Relaxed structures: Fd-3m NdMg2(111) on R-3m Bi2Se3(0001)

4 cells of NdMg2(111) on 9 of Bi2Se3(0001), with [01-1] along [1-210]; the film is strained by +1.7% and +1.7% in the plane and −1.6% along its normal. The learned potential PET-MAD placed the film on the substrate, for up to three pairs of terminations. DFT then relaxed up to 6 Å on each side of the interface, with the rest of the substrate held and the rest of the film rigid, and the same atoms of each slab alone.

The interface (54 Bi, 48 Mg, 24 Nd and 81 Se atoms), relaxed in r2SCAN+rVV10:
207
Lattice="12.4427 0 0 -6.2213 10.7757 0 0 0 56" pbc="T T F"
Se 0.008 0.007 6.793
Se 4.156 0.007 6.793
Se 8.303 0.007 6.793
Se -2.066 3.599 6.793
Se 2.082 3.599 6.793
Se 6.23 3.599 6.793
Se -4.139 7.191 6.793
Se 0.008 7.191 6.793
Se 4.156 7.191 6.793
Bi 2.08 1.204 8.331
Bi 6.228 1.204 8.331
Bi 10.375 1.204 8.331
Bi 0.006 4.795 8.331
Bi 4.154 4.795 8.331
Bi 8.301 4.795 8.331
Bi -2.068 8.387 8.331
Bi 2.08 8.387 8.331
Bi 6.228 8.387 8.331
Se 0.005 2.398 10.268
Se 4.153 2.398 10.268
Se 8.3 2.398 10.268
Se -2.069 5.99 10.268
Se 2.079 5.99 10.268
Se 6.226 5.99 10.268
Se -4.143 9.582 10.268
Se 0.005 9.582 10.268
Se 4.153 9.582 10.268
Bi 0 0 12.187
Bi 4.148 0 12.187
Bi 8.295 0 12.187
Bi -2.074 3.592 12.187
Bi 2.074 3.592 12.187
Bi 6.221 3.592 12.187
Bi -4.148 7.184 12.187
Bi 0 7.184 12.187
Bi 4.148 7.184 12.187
Se 2.074 1.197 13.746
Se 6.221 1.197 13.746
Se 10.369 1.197 13.746
Se 0 4.789 13.746
Se 4.148 4.789 13.746
Se 8.295 4.789 13.746
Se -2.074 8.381 13.746
Se 2.074 8.381 13.746
Se 6.221 8.381 13.746
Se 0 2.395 16.492
Se 4.148 2.395 16.492
Se 8.295 2.395 16.492
Se -2.074 5.986 16.492
Se 2.074 5.986 16.492
Se 6.221 5.986 16.492
Se -4.148 9.578 16.492
Se 0 9.578 16.492
Se 4.148 9.578 16.492
Bi 0 0 18.051
Bi 4.148 0 18.051
Bi 8.295 0 18.051
Bi -2.074 3.592 18.051
Bi 2.074 3.592 18.051
Bi 6.221 3.592 18.051
Bi -4.148 7.184 18.051
Bi 0 7.184 18.051
Bi 4.148 7.184 18.051
Se 2.074 1.197 19.987
Se 6.221 1.197 19.987
Se 10.369 1.197 19.987
Se 0 4.789 19.987
Se 4.148 4.789 19.987
Se 8.295 4.789 19.987
Se -2.074 8.381 19.987
Se 2.074 8.381 19.987
Se 6.221 8.381 19.987
Bi 0 2.395 21.922
Bi 4.148 2.395 21.922
Bi 8.295 2.395 21.922
Bi -2.074 5.986 21.922
Bi 2.074 5.986 21.922
Bi 6.221 5.986 21.922
Bi -4.148 9.578 21.922
Bi 0 9.578 21.922
Bi 4.148 9.578 21.922
Se 0 0 23.481
Se 4.148 0 23.481
Se 8.295 0 23.481
Se -2.074 3.592 23.481
Se 2.074 3.592 23.481
Se 6.221 3.592 23.481
Se -4.148 7.184 23.481
Se 0 7.184 23.481
Se 4.148 7.184 23.481
Se 2.074 1.197 26.227
Se 6.221 1.197 26.227
Se 10.369 1.197 26.227
Se 0 4.789 26.227
Se 4.148 4.789 26.227
Se 8.295 4.789 26.227
Se -2.074 8.381 26.227
Se 2.074 8.381 26.227
Se 6.221 8.381 26.227
Bi 0 2.395 27.786
Bi 4.148 2.395 27.786
Bi 8.295 2.395 27.786
Bi -2.074 5.986 27.786
Bi 2.074 5.986 27.786
Bi 6.221 5.986 27.786
Bi -4.148 9.578 27.786
Bi 0 9.578 27.786
Bi 4.148 9.578 27.786
Se -2.099 10.771 29.474
Se 2.056 3.547 29.646
Se 0.02 7.155 29.641
Se 6.235 3.576 29.693
Se -2.084 3.681 29.741
Se 4.122 7.178 29.668
Se -4.173 7.258 29.771
Se 6.21 10.73 29.82
Se 2.066 10.76 29.925
Bi 0.442 5.073 31.328
Bi 6.316 8.455 31.277
Bi 8.579 4.815 31.471
Bi -1.77 10.517 32.088
Bi 2.985 6.648 32.234
Bi 1.264 9.238 32.171
Bi 5.559 2.657 32.277
Bi 8.499 1.672 32.355
Se -1.953 6.467 32.586
Bi 1.464 0.073 32.686
Se 6.964 6.415 34.806
Se 1.602 6.165 34.922
Se -0.257 8.919 34.887
Se -0.093 3.211 35.021
Se 8.947 3.2 34.991
Se 3.353 9.268 34.994
Se -3.808 9.449 34.964
Se 4.716 1.844 35.205
Nd -1.444 5.938 35.261
Nd 7.563 0.652 35.433
Nd 4.319 6.6 35.768
Nd 1.743 1.248 35.91
Mg 7.431 4.563 36.522
Mg -1.761 10.141 36.534
Mg 1.469 4.46 36.768
Mg 4.817 10.158 36.756
Nd 7.644 8.067 37.231
Nd 1.333 8.158 37.207
Nd 10.671 2.766 37.355
Nd 4.558 2.785 37.845
Mg 9.211 5.496 39.021
Mg 6.139 0.033 39.099
Mg -0.061 0.146 39.124
Mg 9.192 0.112 39.093
Mg -0.158 5.504 39.106
Mg 6.099 5.502 39.14
Mg 2.962 5.556 39.146
Mg -1.71 8.178 39.062
Mg 4.56 8.172 39.072
Mg 3.002 0.067 39.158
Mg 1.433 2.812 39.216
Mg 7.646 2.82 39.166
Nd 10.762 2.848 41.032
Nd 1.43 8.201 41.012
Nd 7.642 8.191 41.013
Nd 4.539 2.797 41.119
Mg 1.453 1.004 41.605
Mg 7.675 1.004 41.605
Mg -1.657 6.392 41.605
Mg 4.564 6.392 41.605
Nd 1.457 4.595 42.252
Nd 7.678 4.595 42.252
Nd -1.654 9.982 42.252
Nd 4.568 9.982 42.252
Mg -0.1 1.901 44.065
Mg 3.011 1.899 44.058
Mg 6.122 1.901 44.065
Mg 9.232 1.899 44.058
Mg -1.65 4.596 44.062
Mg 4.571 4.596 44.062
Mg -3.211 7.289 44.065
Mg -0.1 7.287 44.058
Mg 3.011 7.289 44.065
Mg 6.121 7.287 44.058
Mg -4.761 9.984 44.062
Mg 1.46 9.984 44.062
Nd 1.451 4.591 45.992
Nd 7.673 4.591 45.992
Nd -1.66 9.979 45.992
Nd 4.562 9.979 45.992
Mg 4.568 2.792 46.532
Mg 10.789 2.792 46.532
Mg 1.457 8.18 46.532
Mg 7.678 8.18 46.532
Nd 1.453 0.987 47.199
Nd 7.675 0.987 47.199
Nd -1.657 6.375 47.199
Nd 4.564 6.375 47.199
Mg 4.564 0.996 48.973
Mg 10.785 0.996 48.973
Mg -0.106 3.677 48.975
Mg 3.018 3.679 48.97
Mg 6.115 3.677 48.975
Mg 9.239 3.679 48.97
Mg 1.453 6.383 48.973
Mg 7.674 6.383 48.973
Mg -3.217 9.064 48.975
Mg -0.092 9.067 48.97
Mg 3.004 9.064 48.975
Mg 6.129 9.067 48.97

The strained slab of Fd-3m NdMg2(111) alone (48 Mg and 24 Nd atoms), relaxed in r2SCAN+rVV10:
72
Lattice="12.4427 0 0 -6.2213 10.7757 0 0 0 25.92" pbc="T T F"
Nd 1.351 1.094 6.629
Nd 7.569 1.091 6.628
Nd -1.767 6.479 6.629
Nd 4.456 6.478 6.629
Mg 1.387 4.658 6.906
Mg 7.608 4.657 6.906
Mg -1.722 10.046 6.906
Mg 4.5 10.046 6.906
Nd 4.556 2.825 7.687
Nd 10.778 2.827 7.692
Nd 1.448 8.213 7.691
Nd 7.672 8.212 7.692
Mg 2.962 0.159 9.493
Mg 6.062 0.15 9.492
Mg 9.183 0.158 9.493
Mg 12.284 0.15 9.491
Mg 1.408 2.866 9.493
Mg 7.629 2.865 9.492
Mg -0.15 5.546 9.493
Mg 2.951 5.538 9.493
Mg 6.071 5.545 9.493
Mg 9.172 5.537 9.493
Mg -1.702 8.254 9.492
Mg 4.519 8.254 9.492
Nd 4.495 2.866 11.357
Nd 10.716 2.866 11.354
Nd 1.386 8.255 11.354
Nd 7.606 8.254 11.354
Mg 1.398 1.063 11.985
Mg 7.619 1.063 11.985
Mg -1.713 6.451 11.985
Mg 4.509 6.451 11.985
Nd 1.402 4.654 12.633
Nd 7.623 4.654 12.633
Nd -1.709 10.042 12.633
Nd 4.512 10.042 12.633
Mg -0.155 1.96 14.445
Mg 2.955 1.958 14.438
Mg 6.066 1.96 14.445
Mg 9.177 1.958 14.438
Mg -1.706 4.655 14.442
Mg 4.516 4.655 14.442
Mg -3.266 7.348 14.445
Mg -0.155 7.346 14.438
Mg 2.955 7.348 14.445
Mg 6.066 7.346 14.438
Mg -4.816 10.043 14.442
Mg 1.405 10.043 14.442
Nd 1.396 4.65 16.373
Nd 7.617 4.65 16.373
Nd -1.715 10.038 16.373
Nd 4.506 10.038 16.373
Mg 4.512 2.851 16.913
Mg 10.733 2.851 16.913
Mg 1.401 8.239 16.913
Mg 7.623 8.239 16.913
Nd 1.398 1.047 17.58
Nd 7.619 1.047 17.58
Nd -1.713 6.434 17.58
Nd 4.509 6.434 17.58
Mg 4.508 1.055 19.354
Mg 10.73 1.055 19.354
Mg -0.162 3.736 19.356
Mg 2.963 3.738 19.351
Mg 6.06 3.736 19.356
Mg 9.184 3.738 19.351
Mg 1.398 6.442 19.354
Mg 7.619 6.442 19.354
Mg -3.272 9.123 19.356
Mg -0.148 9.126 19.351
Mg 2.949 9.123 19.356
Mg 6.074 9.126 19.351

The interface (54 Bi, 48 Mg, 24 Nd and 81 Se atoms), relaxed in r2SCAN+rVV10:
207
Lattice="12.4427 0 0 -6.2213 10.7757 0 0 0 56" pbc="T T F"
Se 0.008 0.007 7.114
Se 4.156 0.007 7.114
Se 8.303 0.007 7.114
Se -2.066 3.599 7.114
Se 2.082 3.599 7.114
Se 6.23 3.599 7.114
Se -4.139 7.191 7.114
Se 0.008 7.191 7.114
Se 4.156 7.191 7.114
Bi 2.08 1.204 8.652
Bi 6.228 1.204 8.652
Bi 10.375 1.204 8.652
Bi 0.006 4.795 8.652
Bi 4.154 4.795 8.652
Bi 8.301 4.795 8.652
Bi -2.068 8.387 8.652
Bi 2.08 8.387 8.652
Bi 6.228 8.387 8.652
Se 0.005 2.398 10.589
Se 4.153 2.398 10.589
Se 8.3 2.398 10.589
Se -2.069 5.99 10.589
Se 2.079 5.99 10.589
Se 6.226 5.99 10.589
Se -4.143 9.582 10.589
Se 0.005 9.582 10.589
Se 4.153 9.582 10.589
Bi 0 0 12.508
Bi 4.148 0 12.508
Bi 8.295 0 12.508
Bi -2.074 3.592 12.508
Bi 2.074 3.592 12.508
Bi 6.221 3.592 12.508
Bi -4.148 7.184 12.508
Bi 0 7.184 12.508
Bi 4.148 7.184 12.508
Se 2.074 1.197 14.067
Se 6.221 1.197 14.067
Se 10.369 1.197 14.067
Se 0 4.789 14.067
Se 4.148 4.789 14.067
Se 8.295 4.789 14.067
Se -2.074 8.381 14.067
Se 2.074 8.381 14.067
Se 6.221 8.381 14.067
Se 0 2.395 16.813
Se 4.148 2.395 16.813
Se 8.295 2.395 16.813
Se -2.074 5.986 16.813
Se 2.074 5.986 16.813
Se 6.221 5.986 16.813
Se -4.148 9.578 16.813
Se 0 9.578 16.813
Se 4.148 9.578 16.813
Bi 0 0 18.372
Bi 4.148 0 18.372
Bi 8.295 0 18.372
Bi -2.074 3.592 18.372
Bi 2.074 3.592 18.372
Bi 6.221 3.592 18.372
Bi -4.148 7.184 18.372
Bi 0 7.184 18.372
Bi 4.148 7.184 18.372
Se 2.074 1.197 20.308
Se 6.221 1.197 20.308
Se 10.369 1.197 20.308
Se 0 4.789 20.308
Se 4.148 4.789 20.308
Se 8.295 4.789 20.308
Se -2.074 8.381 20.308
Se 2.074 8.381 20.308
Se 6.221 8.381 20.308
Bi 0 2.395 22.243
Bi 4.148 2.395 22.243
Bi 8.295 2.395 22.243
Bi -2.074 5.986 22.243
Bi 2.074 5.986 22.243
Bi 6.221 5.986 22.243
Bi -4.148 9.578 22.243
Bi 0 9.578 22.243
Bi 4.148 9.578 22.243
Se 0 0 23.802
Se 4.148 0 23.802
Se 8.295 0 23.802
Se -2.074 3.592 23.802
Se 2.074 3.592 23.802
Se 6.221 3.592 23.802
Se -4.148 7.184 23.802
Se 0 7.184 23.802
Se 4.148 7.184 23.802
Se 2.074 1.197 26.548
Se 6.221 1.197 26.548
Se 10.369 1.197 26.548
Se 0 4.789 26.548
Se 4.148 4.789 26.548
Se 8.295 4.789 26.548
Se -2.074 8.381 26.548
Se 2.074 8.381 26.548
Se 6.221 8.381 26.548
Bi 0 2.395 28.107
Bi 4.148 2.395 28.107
Bi 8.295 2.395 28.107
Bi -2.074 5.986 28.107
Bi 2.074 5.986 28.107
Bi 6.221 5.986 28.107
Bi -4.148 9.578 28.107
Bi 0 9.578 28.107
Bi 4.148 9.578 28.107
Se 6.256 3.498 29.937
Se 4.121 0.03 30.029
Se -2.011 3.61 30.035
Se 6.21 10.742 30.013
Se 8.191 0.075 30.093
Se 2.061 3.678 30.074
Se 0.001 7.15 30.086
Se 4.181 7.107 30.077
Se 8.295 7.116 30.064
Bi 0.032 4.857 31.44
Bi 7.971 4.87 31.723
Bi 1.989 0.88 31.919
Bi 6.144 1.026 31.947
Bi 10.31 0.839 31.953
Bi -3.055 8.845 32.438
Bi 5.054 5.505 32.473
Bi 3.335 8.691 32.484
Se -0.295 9.362 33.212
Bi 6.177 8.135 33.322
Se 8.297 2.166 33.557
Se 3.841 2.221 33.787
Se -0.023 0.946 34.111
Se -2.738 5.895 34.078
Se 1.063 5.046 34.855
Se 6.139 4.504 35.18
Se -3.418 9.534 35.221
Se 2.745 9.489 35.216
Mg 2.119 1.409 35.735
Mg 3.446 4.23 35.733
Mg 9.29 4.036 35.814
Mg -0.977 6.625 35.838
Mg 0.088 9.568 35.813
Mg 8.155 7.013 35.874
Mg 6.44 9.645 35.927
Mg 8.279 1.212 36.024
Mg 5.2 1.76 35.969
Mg 5.169 6.93 36.04
Mg 2 7.104 36.11
Mg 11.254 1.708 36.239
Nd 0.587 4.236 37.781
Nd 6.487 4.295 37.983
Nd -2.701 9.601 37.962
Nd 3.568 9.562 37.997
Mg 6.541 0.623 38.396
Mg -2.754 5.972 38.38
Mg 3.484 6.029 38.446
Mg 0.429 0.642 38.458
Nd 9.704 2.487 38.922
Nd 3.426 2.42 39.023
Nd 0.257 7.753 39.044
Nd 6.628 7.831 39.081
Mg 0.357 2.428 40.939
Mg 6.578 2.428 40.939
Mg -1.2 5.121 40.932
Mg 1.915 5.119 40.936
Mg 5.021 5.121 40.932
Mg 8.137 5.119 40.936
Mg -2.754 7.816 40.939
Mg 3.467 7.816 40.939
Mg -4.311 10.509 40.932
Mg -1.196 10.506 40.936
Mg 1.91 10.509 40.932
Mg 5.026 10.506 40.936
Nd 3.469 2.426 42.745
Nd 9.69 2.426 42.745
Nd 0.358 7.814 42.745
Nd 6.58 7.814 42.745
Mg 0.357 4.227 43.394
Mg 6.578 4.227 43.394
Mg -2.754 9.615 43.394
Mg 3.467 9.615 43.394
Nd 0.357 0.631 44.041
Nd 6.579 0.631 44.041
Nd -2.753 6.019 44.041
Nd 3.468 6.019 44.041
Mg 3.473 0.633 45.892
Mg 9.694 0.633 45.892
Mg -1.2 3.321 45.891
Mg 1.915 3.323 45.886
Mg 5.022 3.321 45.891
Mg 8.137 3.323 45.886
Mg 0.362 6.021 45.892
Mg 6.584 6.021 45.892
Mg -4.31 8.709 45.891
Mg -1.196 8.71 45.886
Mg 1.911 8.709 45.891
Mg 5.026 8.71 45.886
Nd 0.358 0.63 47.707
Nd 6.58 0.63 47.707
Nd -2.752 6.018 47.707
Nd 3.469 6.018 47.707
Mg 3.461 2.424 48.484
Mg 9.682 2.424 48.484
Mg 0.35 7.812 48.484
Mg 6.572 7.812 48.484
Nd 0.35 4.216 48.803
Nd 6.571 4.216 48.803
Nd -2.761 9.604 48.803
Nd 3.46 9.604 48.803

The strained slab of Fd-3m NdMg2(111) alone (48 Mg and 24 Nd atoms), relaxed in r2SCAN+rVV10:
72
Lattice="12.4427 0 0 -6.2213 10.7757 0 0 0 25.92" pbc="T T F"
Mg 1.91 1.515 6.581
Mg 5.043 1.505 6.578
Mg 8.132 1.514 6.581
Mg 11.264 1.506 6.578
Mg 3.468 4.214 6.582
Mg 9.689 4.213 6.583
Mg -1.2 6.902 6.582
Mg 1.933 6.894 6.578
Mg 5.021 6.902 6.581
Mg 8.153 6.893 6.579
Mg 0.357 9.601 6.582
Mg 6.579 9.601 6.582
Nd 0.35 4.216 8.443
Nd 6.571 4.215 8.443
Nd -2.761 9.603 8.442
Nd 3.462 9.604 8.442
Mg 0.375 0.61 9.014
Mg 6.596 0.61 9.013
Mg -2.736 5.998 9.014
Mg 3.485 5.998 9.014
Nd 3.515 2.388 9.479
Nd 9.736 2.388 9.479
Nd 0.406 7.777 9.479
Nd 6.626 7.775 9.479
Mg 0.378 2.406 11.487
Mg 6.599 2.406 11.487
Mg -1.18 5.099 11.48
Mg 1.936 5.096 11.484
Mg 5.042 5.099 11.48
Mg 8.157 5.096 11.484
Mg -2.733 7.794 11.487
Mg 3.488 7.794 11.487
Mg -4.29 10.487 11.48
Mg -1.175 10.484 11.484
Mg 1.931 10.487 11.48
Mg 5.047 10.484 11.484
Nd 3.49 2.404 13.293
Nd 9.711 2.404 13.293
Nd 0.379 7.791 13.293
Nd 6.6 7.791 13.293
Mg 0.377 4.204 13.941
Mg 6.599 4.204 13.941
Mg -2.733 9.592 13.941
Mg 3.488 9.592 13.941
Nd 0.378 0.608 14.589
Nd 6.599 0.608 14.589
Nd -2.733 5.996 14.589
Nd 3.489 5.996 14.589
Mg 3.494 0.611 16.44
Mg 9.715 0.611 16.44
Mg -1.179 3.299 16.438
Mg 1.936 3.3 16.433
Mg 5.042 3.299 16.438
Mg 8.157 3.3 16.433
Mg 0.383 5.999 16.44
Mg 6.604 5.999 16.44
Mg -4.29 8.687 16.438
Mg -1.175 8.688 16.433
Mg 1.932 8.687 16.438
Mg 5.047 8.688 16.433
Nd 0.379 0.607 18.254
Nd 6.601 0.607 18.254
Nd -2.732 5.995 18.254
Nd 3.49 5.995 18.254
Mg 3.482 2.402 19.032
Mg 9.703 2.402 19.032
Mg 0.371 7.79 19.032
Mg 6.593 7.79 19.032
Nd 0.37 4.194 19.351
Nd 6.592 4.194 19.351
Nd -2.74 9.582 19.351
Nd 3.481 9.582 19.351
